Relaxed crystal structures

Sb2Te2Se (R-3m), relaxed in rev-vdW-DF2:
{"group": "R-3m", "cell": {"a": 4.228, "c": 30.018}, "sites": [["Sb", "6c", 0, 0, 0.3931], ["Te", "6c", 0, 0, 0.2152], ["Se", "3a", 0, 0, 0]]}

Sb2Te2Se (R-3m), relaxed in rev-vdW-DF2:
{"group": "R-3m", "cell": {"a": 4.198, "c": 32.985}, "sites": [["Sb", "6c", 0, 0, 0.2785], ["Te", "6c", 0, 0, 0.4415], ["Se", "3a", 0, 0, 0]]}

Mo2Te3Se (P3m1), relaxed in rev-vdW-DF2:
{"group": "P3m1", "cell": {"a": 3.476, "c": 13.801}, "sites": [["Mo", "1a", 0, 0, 0], ["Mo", "1b", "1/3", "2/3", 0.4848], ["Te", "1a", 0, 0, 0.3515], ["Te", "1a", 0, 0, 0.6178], ["Te", "1b", "1/3", "2/3", 0.8658], ["Se", "1b", "1/3", "2/3", 0.1162]]}

AsTeSe (C2/m), relaxed in rev-vdW-DF2:
{"group": "C2/m", "cell": {"a": 10.928, "b": 4.007, "c": 7.95, "beta": 104.88}, "sites": [["As", "4i", 0.1249, 0, 0.3441], ["Te", "4i", 0.3709, 0, 0.9157], ["Se", "4i", 0.3523, 0, 0.398]]}

MoTeSe (P63mc), relaxed in rev-vdW-DF2:
{"group": "P6_3mc", "cell": {"a": 3.418, "c": 13.503}, "sites": [["Mo", "2b", "1/3", "2/3", 0.25], ["Te", "2b", "1/3", "2/3", 0.8889], ["Se", "2b", "1/3", "2/3", 0.63]]}
